Relaxed point defects in La2NHCl2 (Ibam)

Each is one defect in a periodic cell, named by the atoms that it adds and removes. Nearby atoms may have rearranged, and its site needn't be the most stable one. Unless it was free, the lattice is the bulk crystal's, which may come from another functional.

O in place of one H atom (Cl20H9La20N10O, charge -1), relaxed in r2SCAN:
60
Lattice="8.6869 -6.9929 2.9649 8.6869 6.9929 2.9649 -2.8956 -6.9929 8.8946" pbc="T T T"
O 2.897 0.001 1.478
La 1.347 -1.222 2.887
La 4.455 1.217 2.882
Cl 7.085 -4.446 2.964
Cl 4.23 -2.588 2.997
La 7.072 -1.28 2.967
Cl 7.397 2.542 2.955
La 7.411 5.712 2.957
N 8.617 -7.003 4.443
N 5.788 -0.016 4.443
H 8.693 0.005 4.442
N 11.584 0.004 4.444
H 2.898 0.007 4.485
La 1.634 -5.708 5.929
La 7.407 -5.729 5.925
Cl -1.258 -4.451 5.94
Cl 4.506 -4.453 5.932
Cl 13.17 -2.564 5.915
Cl 1.631 -2.538 5.913
Cl 7.386 -2.543 5.938
La 4.531 -1.266 5.925
La 10.311 -1.269 5.924
La 7.032 1.293 5.899
La 12.85 1.274 5.936
Cl 9.98 2.564 5.904
Cl 10.236 -4.401 5.956
N 2.885 -6.978 7.409
H 5.795 -7.007 7.409
N 8.697 -6.976 7.407
N 5.793 0.024 7.407
H 8.687 0.01 7.39
N 11.576 -0.003 7.407
H 14.446 -0.015 7.409
Cl 4.538 -9.55 8.887
La 7.458 -8.282 8.863
La 4.179 -5.731 8.889
La 9.953 -5.71 8.884
Cl 1.348 -4.399 8.858
Cl 7.078 -4.449 8.883
Cl 12.842 -4.448 8.875
Cl 15.738 -2.554 8.893
Cl 4.202 -2.541 8.878
Cl 9.956 -2.535 8.906
La 7.055 -1.266 8.889
La 12.816 -1.288 8.917
La 1.556 -8.218 8.968
La -1.556 -5.775 8.967
H 8.688 0.005 10.334
N 2.972 -7.003 10.373
H 5.829 -7.006 10.373
N 8.7 -6.996 10.372
H 11.588 -6.982 10.391
N 5.798 -0.017 10.372
La 7.426 -5.719 11.845
Cl 7.357 -2.591 11.823
Cl 7.105 -9.553 11.867
La 9.962 -8.263 11.858
La 13.243 -5.699 11.883
Cl 10.292 -4.433 11.874
H 11.578 -6.989 13.339

O in place of one H atom (Cl20H9La20N10O, charge +1), loosely relaxed in r2SCAN:
60
Lattice="8.6869 -6.9929 2.9649 8.6869 6.9929 2.9649 -2.8956 -6.9929 8.8946" pbc="T T T"
O 2.852 -0.109 1.073
Cl 7.059 -4.408 2.925
Cl 4.199 -2.519 2.95
La 4.538 1.242 2.866
Cl 7.394 2.561 2.925
La 7.44 5.721 2.931
La 7.107 -1.255 2.98
La 1.209 -1.25 2.981
N 8.622 -6.967 4.434
H 2.885 0.031 4.378
N 5.788 0.038 4.402
H 8.697 0.027 4.438
N 11.6 0.011 4.42
La 1.739 -5.628 5.828
La 7.386 -5.693 5.926
Cl 4.508 -4.415 5.897
Cl 10.288 -4.431 5.923
Cl 1.632 -2.499 5.88
Cl 7.399 -2.527 5.887
Cl 13.195 -2.548 5.897
La 4.509 -1.244 5.863
La 10.336 -1.247 5.91
La 7.054 1.315 5.888
La 12.872 1.305 5.865
Cl 9.989 2.579 5.878
Cl -1.191 -4.489 5.964
N 2.864 -6.977 7.367
H 5.773 -6.986 7.383
N 8.678 -6.966 7.396
N 5.789 0.014 7.366
H 8.698 0.023 7.414
N 11.623 0.036 7.374
H 14.467 0.011 7.381
Cl 7.058 -4.454 8.84
Cl 1.284 -4.419 8.817
Cl 4.192 -2.519 8.846
La 6.979 -1.333 8.781
La 12.851 -1.283 8.843
Cl 4.606 -9.568 8.865
La 1.845 -8.389 8.906
La 7.444 -8.262 8.883
La 4.175 -5.683 8.859
La 9.943 -5.677 8.88
Cl 12.842 -4.426 8.855
Cl 9.904 -2.465 8.908
Cl 15.763 -2.539 8.887
H -0.583 -7.84 9.604
N 2.984 -7.01 10.34
H 5.821 -6.984 10.348
H 11.595 -6.969 10.342
N 8.703 -6.976 10.353
N 5.903 0.013 10.353
La 9.977 -8.252 11.832
La 7.436 -5.71 11.834
La 13.246 -5.707 11.82
Cl 10.347 -4.474 11.838
Cl 7.408 -2.594 11.755
La 6.938 -12.558 11.913
Cl 7.082 -9.477 11.856
H 11.631 -6.977 13.313

O in place of one H atom (Cl20H9La20N10O, atomic moments summing to 0.8 μB), loosely relaxed in r2SCAN:
60
Lattice="8.6869 -6.9929 2.9649 8.6869 6.9929 2.9649 -2.8956 -6.9929 8.8946" pbc="T T T"
O 2.886 -0.002 1.481
La 1.418 -1.278 2.872
La 4.47 1.22 2.901
Cl 7.095 -4.448 3.009
Cl 4.236 -2.59 2.998
La 7.071 -1.283 2.978
Cl 7.397 2.518 2.962
La 7.353 5.615 2.959
N 8.602 -7.005 4.44
H 8.694 0.009 4.445
N 11.588 0.002 4.41
H 2.899 -0.009 4.47
N 5.791 -0.014 4.475
La 1.645 -5.704 5.93
La 7.35 -5.639 5.925
Cl 4.498 -4.435 5.946
Cl 10.23 -4.395 5.922
Cl 13.17 -2.571 5.907
Cl 1.631 -2.524 5.868
La 10.319 -1.273 5.911
La 7.031 1.296 5.93
La 12.837 1.277 5.92
Cl 9.978 2.552 5.899
Cl -1.256 -4.457 5.968
Cl 7.386 -2.517 5.97
La 4.534 -1.258 5.954
N 8.69 -6.977 7.285
N 2.891 -6.988 7.408
H 5.796 -6.994 7.384
H 8.681 0.007 7.406
N 11.578 -0.001 7.397
H 14.448 -0.014 7.403
N 5.795 0.023 7.48
La 7.444 -8.289 8.825
La 9.956 -5.699 8.841
Cl 7.078 -4.45 8.85
Cl 1.351 -4.395 8.849
Cl 4.542 -9.551 8.899
La 4.173 -5.729 8.892
Cl 12.837 -4.458 8.893
Cl 15.749 -2.557 8.865
Cl 4.199 -2.528 8.923
Cl 9.948 -2.534 8.894
La 7.058 -1.27 8.94
La 12.808 -1.3 8.906
La 1.572 -8.228 8.965
La -1.476 -5.722 8.979
N 8.699 -6.991 10.299
H 8.691 0.017 10.349
N 2.969 -7.005 10.384
H 5.835 -7.011 10.353
H 11.586 -6.976 10.392
N 5.786 -0.012 10.498
Cl 7.104 -9.541 11.841
La 9.948 -8.267 11.821
La 7.427 -5.72 11.82
Cl 7.355 -2.603 11.837
La 13.234 -5.686 11.915
Cl 10.304 -4.448 11.85
H 11.581 -7.005 13.353
